Relaxed crystal structures

SrAlO2F (P-421m), relaxed in r2SCAN:
{"group": "P-42_1m", "cell": {"a": 4.212, "c": 8.414}, "sites": [["Sr", "2c", 0, 0.5, 0.341], ["Al", "2a", 0, 0, 0], ["O", "4e", 0.2474, 0.7474, 0.116], ["F", "2b", 0, 0, 0.5]]}

SrAlO2F (P31c), relaxed in r2SCAN:
{"group": "P31c", "cell": {"a": 9.813, "c": 5.374}, "sites": [["Sr", "6c", 0.1541, 0.3112, 0.76], ["Al", "6c", 0.3969, 0.5209, 0.3176], ["O", "6c", 0.4421, 0.4113, 0.53], ["O", "6c", 0.2011, 0.4791, 0.3697], ["F", "6c", 0.1943, 0.0979, 0.6613]]}

SrAlO2F (P63/mmc), relaxed in r2SCAN:
{"group": "P6_3/mmc", "cell": {"a": 5.431, "c": 13.432}, "sites": [["Sr", "2b", 0, 0, 0.25], ["Sr", "4f", "1/3", "2/3", 0.0787], ["Al", "2a", 0, 0, 0], ["Al", "4f", "1/3", "2/3", 0.8593], ["F", "6h", 0.5166, 0.0332, 0.25], ["O", "12k", 0.8358, 0.6716, 0.0849]]}

SrAlO2F (P1), relaxed in r2SCAN:
{"group": "P1", "cell": {"a": 8.375, "b": 5.272, "c": 26.194, "alpha": 90.21, "beta": 89.99, "gamma": 92.64}, "sites": [["Sr", "1a", 0.491, 0.256, 0], ["Sr", "1a", 0.0028, 0.2586, 0.996], ["Sr", "1a", 0.4987, 0.7599, 0.1598], ["Sr", "1a", 0.969, 0.7882, 0.1597], ["Sr", "1a", 0.4839, 0.2599, 0.3309], ["Sr", "1a", 0.0213, 0.2123, 0.3267], ["Sr", "1a", 0.501, 0.7561, 0.4983], ["Sr", "1a", 0.9622, 0.8139, 0.4936], ["Sr", "1a", 0.4804, 0.2492, 0.6739], ["Sr", "1a", 0.0014, 0.2279, 0.6713], ["Sr", "1a", 0.2367, 0.7363, 0.7547], ["Sr", "1a", 0.7389, 0.7667, 0.753], ["Sr", "1a", -0.0122, 0.2535, 0.8312], ["Sr", "1a", 0.4889, 0.2531, 0.8325], ["Sr", "1a", 0.2398, 0.7796, 0.9118], ["Sr", "1a", 0.7391, 0.7308, 0.9129], ["Al", "1a", 0.6949, 0.7568, 0.05], ["Al", "1a", 0.2841, 0.7886, 0.0497], ["Al", "1a", 0.8018, 0.2703, 0.107], ["Al", "1a", 0.201, 0.2754, 0.1086], ["Al", "1a", 0.3102, 0.2147, 0.2204], ["Al", "1a", 0.6997, 0.2233, 0.22], ["Al", "1a", 0.1833, 0.7259, 0.2748], ["Al", "1a", 0.7902, 0.7319, 0.2766], ["Al", "1a", 0.674, 0.8104, 0.388], ["Al", "1a", 0.2853, 0.7892, 0.3878], ["Al", "1a", 0.8012, 0.2991, 0.4415], ["Al", "1a", 0.1948, 0.2824, 0.445], ["Al", "1a", 0.3133, 0.1985, 0.5572], ["Al", "1a", 0.7023, 0.2313, 0.5542], ["Al", "1a", 0.1814, 0.7009, 0.6088], ["Al", "1a", 0.8018, 0.7477, 0.6087], ["O", "1a", 0.2241, 0.9481, 0.9956], ["O", "1a", 0.7391, 0.5662, 0.9982], ["O", "1a", 0.2513, 0.4502, 0.0516], ["O", "1a", 0.7952, 0.0618, 0.0534], ["O", "1a", 0.4936, 0.8416, 0.0545], ["O", "1a", 0.719, 0.5694, 0.1051], ["O", "1a", 0.2061, 0.9399, 0.1037], ["O", "1a", 0.0029, 0.3448, 0.1212], ["O", "1a", 0.7296, 0.0914, 0.1589], ["O", "1a", 0.3192, 0.3688, 0.1611], ["O", "1a", 0.7286, 0.5577, 0.2215], ["O", "1a", 0.1919, 0.9266, 0.221], ["O", "1a", 0.5031, 0.1226, 0.2357], ["O", "1a", 0.2642, 0.4265, 0.2696], ["O", "1a", 0.8155, 0.0609, 0.2637], ["O", "1a", 0.9846, 0.6508, 0.2928], ["O", "1a", 0.2591, 0.9103, 0.3263], ["O", "1a", 0.6636, 0.6613, 0.3284], ["O", "1a", 0.2603, 0.4543, 0.3902], ["O", "1a", 0.787, 0.1036, 0.3866], ["O", "1a", 0.4801, 0.8936, 0.4049], ["O", "1a", 0.725, 0.6018, 0.4368], ["O", "1a", 0.1664, 0.9545, 0.4305], ["O", "1a", 0.0002, 0.3654, 0.4607], ["O", "1a", 0.7195, 0.114, 0.4917], ["O", "1a", 0.3212, 0.3449, 0.4973], ["O", "1a", 0.7372, 0.5656, 0.5558], ["O", "1a", 0.2085, 0.896, 0.5554], ["O", "1a", 0.5099, 0.1289, 0.5742], ["O", "1a", 0.2481, 0.3962, 0.6058], ["O", "1a", 0.8334, 0.064, 0.5917], ["O", "1a", 0.9874, 0.6756, 0.6338], ["F", "1a", 0.285, 0.8561, 0.6592], ["F", "1a", 0.6633, 0.6643, 0.6562], ["F", "1a", 0.2392, 0.3179, 0.7155], ["F", "1a", 0.739, 0.1456, 0.6985], ["F", "1a", -0.0331, 0.4967, 0.7518], ["F", "1a", 0.0014, 0.9889, 0.754], ["F", "1a", 0.5032, 0.5035, 0.7546], ["F", "1a", 0.4803, 0.9942, 0.7547], ["F", "1a", 0.2434, 0.5069, 0.8339], ["F", "1a", 0.2343, 1.0079, 0.8344], ["F", "1a", 0.743, 0.4994, 0.8351], ["F", "1a", 0.7329, 0.9987, 0.8333], ["F", "1a", 0.0029, 0.5026, 0.9158], ["F", "1a", -0.0259, 1.013, 0.9155], ["F", "1a", 0.4613, 0.496, 0.919], ["F", "1a", 0.516, 1.0132, 0.9193]]}

SrAlO2F (Cc), relaxed in r2SCAN:
{"group": "Cc", "cell": {"a": 12.792, "b": 7.42, "c": 10.852, "beta": 113}, "sites": [["Sr", "4a", 0.0875, 0.2421, 0.5], ["Sr", "4a", 0.913, 0.241, 0.0065], ["Sr", "4a", 0.2796, 0.2769, 0.0005], ["Al", "4a", 0.1311, 0.4472, 0.2631], ["Al", "4a", 0.8918, 0.4774, 0.2728], ["Al", "4a", 0.0182, 0.8265, 0.2429], ["O", "4a", -0.0008, 0.3587, 0.2455], ["O", "4a", 0.1284, 0.6821, 0.2474], ["O", "4a", 0.9063, 0.7114, 0.2623], ["O", "4a", 0.2285, 0.3945, 0.4193], ["O", "4a", 0.895, 0.4228, 0.4275], ["O", "4a", 0.9685, 0.9398, 0.0942], ["F", "4a", 0.1441, 0.3707, 0.1168], ["F", "4a", 0.7736, 0.4289, 0.1265], ["F", "4a", 0.0822, 0.9424, 0.3939]]}

SrAlO2F (C2221), relaxed in r2SCAN:
{"group": "C222_1", "cell": {"a": 4.099, "b": 16.741, "c": 4.094}, "sites": [["Sr", "4b", 0, 0.1648, 0.25], ["Al", "4a", 0.2597, 0, 0], ["O", "4b", 0, 0.9402, 0.25], ["O", "4b", 0, 0.5629, 0.25], ["F", "4b", 0, 0.7504, 0.25]]}

SrAlO2F (P21/m), relaxed in r2SCAN:
{"group": "P2_1/m", "cell": {"a": 5.078, "b": 5.709, "c": 8.843, "beta": 96.44}, "sites": [["Sr", "2e", 0.062, 0.25, 0.6718], ["Sr", "2e", 0.4963, 0.25, 0.328], ["Al", "2a", 0, 0, 0], ["Al", "2e", 0.5015, 0.25, 0.9872], ["O", "2e", 0.1882, 0.25, 0.1033], ["O", "2e", 0.811, 0.25, 0.888], ["O", "4f", 0.3153, 0.5022, 0.8813], ["F", "4f", 0.2465, 0.0007, 0.4832]]}

SrAlO2F (P1), relaxed in r2SCAN:
{"group": "P1", "cell": {"a": 8.357, "b": 5.202, "c": 13.221, "alpha": 91.09, "beta": 87.77, "gamma": 92.07}, "sites": [["Sr", "1a", 0.48, 0.256, 0.988], ["Sr", "1a", 0.0068, 0.2595, 0.9993], ["Sr", "1a", 0.4915, 0.826, 0.322], ["Sr", "1a", 0.9687, 0.8548, 0.3185], ["Sr", "1a", 0.486, 0.2335, 0.6725], ["Sr", "1a", -0.0023, 0.2811, 0.6722], ["Sr", "1a", 0.2355, 0.812, 0.8296], ["Sr", "1a", 0.7635, 0.7646, 0.8211], ["Al", "1a", 0.7072, 0.8222, 0.1022], ["Al", "1a", 0.2938, 0.8253, 0.1106], ["Al", "1a", 0.811, 0.3185, 0.2313], ["Al", "1a", 0.2069, 0.3281, 0.2323], ["Al", "1a", 0.2841, 0.2837, 0.4569], ["Al", "1a", 0.6771, 0.2967, 0.4521], ["Al", "1a", 0.155, 0.8075, 0.5675], ["Al", "1a", 0.7715, 0.8144, 0.5579], ["O", "1a", 0.2293, 0.967, 1.0023], ["O", "1a", 0.2612, 0.4867, 0.1168], ["O", "1a", 0.8454, 0.0647, 0.1445], ["O", "1a", 0.5035, 0.8954, 0.1141], ["O", "1a", 0.7195, 0.6027, 0.205], ["O", "1a", 0.222, 0.9882, 0.2209], ["O", "1a", 0.0078, 0.4008, 0.2648], ["O", "1a", 0.7217, 0.1547, 0.3346], ["O", "1a", 0.3147, 0.4307, 0.3375], ["O", "1a", 0.7198, 0.6331, 0.4511], ["O", "1a", 0.1589, 0.9976, 0.4571], ["O", "1a", 0.4793, 0.1913, 0.4818], ["O", "1a", 0.2227, 0.4956, 0.5543], ["O", "1a", 0.7758, 0.1489, 0.5495], ["O", "1a", 0.9488, 0.7504, 0.6162], ["O", "1a", 0.2385, 0.9909, 0.6641], ["F", "1a", 0.739, 0.5664, 0.0063], ["F", "1a", 0.6202, 0.7441, 0.6509], ["F", "1a", 0.7332, 0.0223, 0.9765], ["F", "1a", 0.7298, 0.3151, 0.7655], ["F", "1a", 0.0072, 0.5298, 0.8476], ["F", "1a", -0.0078, 0.0414, 0.8346], ["F", "1a", 0.3599, 0.4034, 0.8351], ["F", "1a", 0.5071, -0.0486, 0.8367]]}

SrAlO2F (Pnma), relaxed in r2SCAN:
{"group": "Pnma", "cell": {"a": 16.22, "b": 5.555, "c": 9.281}, "sites": [["Sr", "4c", 0.0623, 0.25, 0.2956], ["Sr", "4c", 0.1095, 0.25, 0.8449], ["Sr", "4c", 0.317, 0.25, 0.1336], ["Al", "4c", 0.2454, 0.25, 0.4738], ["Al", "4c", 0.3143, 0.25, 0.7873], ["Al", "4c", 0.4353, 0.25, 0.5296], ["O", "4a", 0, 0, 0], ["O", "4c", 0.2323, 0.25, 0.6625], ["O", "4c", 0.3491, 0.25, 0.4142], ["O", "4c", 0.4107, 0.25, 0.7106], ["O", "8d", 0.195, 0.0002, 0.4013], ["F", "4c", 0.1654, 0.25, 0.0949], ["F", "8d", 0.0608, 0.5103, 0.6599]]}

SrAlO2F (P3), relaxed in r2SCAN:
{"group": "P3", "cell": {"a": 9.3, "c": 5.55}, "sites": [["Sr", "3d", 0.1368, 0.3169, 0.75], ["Sr", "3d", 0.3679, 0.151, 0.2627], ["Al", "3d", 0.3771, 0.5018, 0.2604], ["Al", "3d", 0.4976, 0.3742, 0.7716], ["O", "3d", 0.1697, 0.4596, 0.2559], ["O", "3d", 0.4695, 0.173, 0.8026], ["O", "3d", 0.4199, 0.4137, 0.5085], ["O", "3d", 0.3842, 0.3852, 1.0166], ["F", "1b", "1/3", "2/3", 0.7498], ["F", "1c", "2/3", "1/3", 0.3014], ["F", "3d", 0.1901, 0.1027, 0.583], ["F", "1a", 0, 0, 0.0441]]}

SrAlO2F (Pna21), relaxed in r2SCAN:
{"group": "Pn2_1a", "cell": {"a": 16.443, "b": 5.34, "c": 9.37}, "sites": [["Sr", "4a", 0.059, 0.241, 0.3765], ["Sr", "4a", 0.1081, 0.25, 0.8186], ["Sr", "4a", 0.3127, 0.2396, 0.1061], ["Al", "4a", 0.2625, 0.2233, 0.4252], ["Al", "4a", 0.3117, 0.2352, 0.7542], ["Al", "4a", 0.4388, 0.2979, 0.5151], ["O", "4a", -0.0123, 0.0119, -0.0456], ["O", "4a", 0.234, 0.252, 0.605], ["O", "4a", 0.3655, 0.2705, 0.3778], ["O", "4a", 0.3867, 0.4165, 0.6608], ["O", "4a", 0.2491, 0.9061, 0.3804], ["O", "4a", 0.2094, 0.4068, 0.3003], ["F", "4a", 0.8963, 0.2003, 0.6093], ["F", "4a", 0.0613, 0.4899, 0.6292], ["F", "4a", 0.0654, 1.0028, 0.6127]]}
